Relaxed structures: P63/mmc Mg(0001) on Pnnm CrB4(001)

6 cells of Mg(0001) on 2 of CrB4(001), with [1-100] along [010]; the film is strained by +0.2% and −0.1% in the plane and +0.1% along its normal. The learned potential PET-MAD placed the film on the substrate, for up to three pairs of terminations. DFT then relaxed up to 6 Å on each side of the interface, with the rest of the substrate held and the rest of the film rigid, and the same atoms of each slab alone.

The interface (B56Cr14Mg30), relaxed in r2SCAN+rVV10:
100
Lattice="0 5.4516 0 -9.4122 0 0 0 0 34.56" pbc="T T F"
Cr -9.411 0 6.908
Cr -4.705 0 6.908
B -5.7 1.749 6.886
B -0.994 1.749 6.886
B -8.412 3.704 6.883
B -3.705 3.704 6.883
B -8.76 2.087 6.961
B -4.054 2.087 6.961
B -5.357 3.367 6.963
B -0.65 3.367 6.963
B -6.33 0.711 8.127
B -1.624 0.711 8.127
B -7.791 4.74 8.134
B -3.084 4.74 8.134
B -8.129 0.981 8.162
B -3.423 0.981 8.162
Cr -7.057 2.726 8.215
Cr -2.351 2.726 8.215
B -5.988 4.471 8.162
B -1.282 4.471 8.162
Cr -9.411 0.001 9.622
Cr -4.705 0.001 9.622
B -5.784 1.735 9.607
B -1.078 1.735 9.607
B -8.656 2.022 9.607
B -3.95 2.022 9.607
B -5.462 3.431 9.607
B -0.756 3.431 9.607
B -8.333 3.717 9.607
B -3.627 3.717 9.607
B -6.291 0.717 11.014
B -1.585 0.717 11.014
B -8.12 0.982 11.014
B -3.414 0.982 11.014
Cr -7.059 2.726 11.014
Cr -2.353 2.726 11.014
B -5.998 4.47 11.014
B -1.292 4.47 11.014
B -7.827 4.734 11.014
B -3.121 4.734 11.014
B -5.765 1.738 12.436
B -1.064 1.737 12.437
B -8.645 2.003 12.426
B -3.936 2.003 12.438
B -5.473 3.448 12.435
B -0.77 3.448 12.43
B -8.351 3.712 12.433
B -3.643 3.714 12.442
Cr -4.704 5.451 12.424
Cr -0.001 5.451 12.416
Cr -7.056 2.725 13.813
Cr -2.355 2.726 13.827
B -6.298 0.703 13.887
B -1.596 0.715 13.896
B -8.096 0.962 13.852
B -3.415 0.982 13.89
B -5.995 4.466 13.885
B -1.311 4.487 13.866
B -7.811 4.734 13.887
B -3.114 4.746 13.9
B -8.679 2.046 15.09
B -0.726 3.406 15.116
Cr -4.71 0.002 15.217
B -5.738 1.749 15.184
B -0.969 1.764 15.211
B -4.01 2.067 15.191
B -5.411 3.382 15.195
B -8.433 3.679 15.205
B -3.681 3.704 15.206
Cr -9.403 5.451 15.181
Mg -6.977 4.402 16.912
Mg -2.454 1.25 16.965
Mg -8.739 1.461 17.418
Mg -0.744 4.154 17.447
Mg -5.42 1.47 17.491
Mg -3.989 4.133 17.526
Mg -7.086 2.473 19.841
Mg -0.836 2.398 19.914
Mg -8.603 5.151 19.937
Mg -2.357 5.173 19.925
Mg -3.903 2.39 19.956
Mg -5.543 5.144 19.974
Mg -8.644 1.506 22.516
Mg -5.507 1.506 22.516
Mg -2.369 1.506 22.516
Mg -7.075 4.231 22.516
Mg -3.938 4.231 22.516
Mg -0.801 4.231 22.516
Mg -7.074 2.416 25.114
Mg -3.937 2.416 25.114
Mg -0.799 2.416 25.114
Mg -8.643 5.142 25.114
Mg -5.505 5.142 25.114
Mg -2.368 5.142 25.114
Mg -8.644 1.506 27.731
Mg -5.507 1.506 27.731
Mg -2.369 1.506 27.731
Mg -7.075 4.231 27.731
Mg -3.938 4.231 27.731
Mg -0.8 4.231 27.731

The strained slab of P63/mmc Mg(0001) alone (Mg30), relaxed in r2SCAN+rVV10:
30
Lattice="0 5.4516 0 -9.4122 0 0 0 0 24" pbc="T T F"
Mg -8.648 1.474 6.79
Mg -5.509 1.474 6.795
Mg -2.372 1.475 6.791
Mg -7.078 4.198 6.793
Mg -3.938 4.199 6.788
Mg -0.803 4.199 6.789
Mg -7.077 2.387 9.408
Mg -3.938 2.393 9.408
Mg -0.801 2.392 9.407
Mg -8.644 5.116 9.405
Mg -5.505 5.114 9.405
Mg -2.369 5.119 9.404
Mg -8.644 1.471 11.998
Mg -5.507 1.471 11.998
Mg -2.369 1.471 11.998
Mg -7.076 4.197 11.998
Mg -3.938 4.197 11.998
Mg -0.801 4.197 11.998
Mg -7.074 2.382 14.595
Mg -3.937 2.382 14.595
Mg -0.799 2.382 14.595
Mg -8.643 5.107 14.595
Mg -5.506 5.107 14.595
Mg -2.368 5.107 14.595
Mg -8.644 1.471 17.212
Mg -5.507 1.471 17.212
Mg -2.369 1.471 17.212
Mg -7.075 4.197 17.212
Mg -3.938 4.197 17.212
Mg -0.801 4.197 17.212
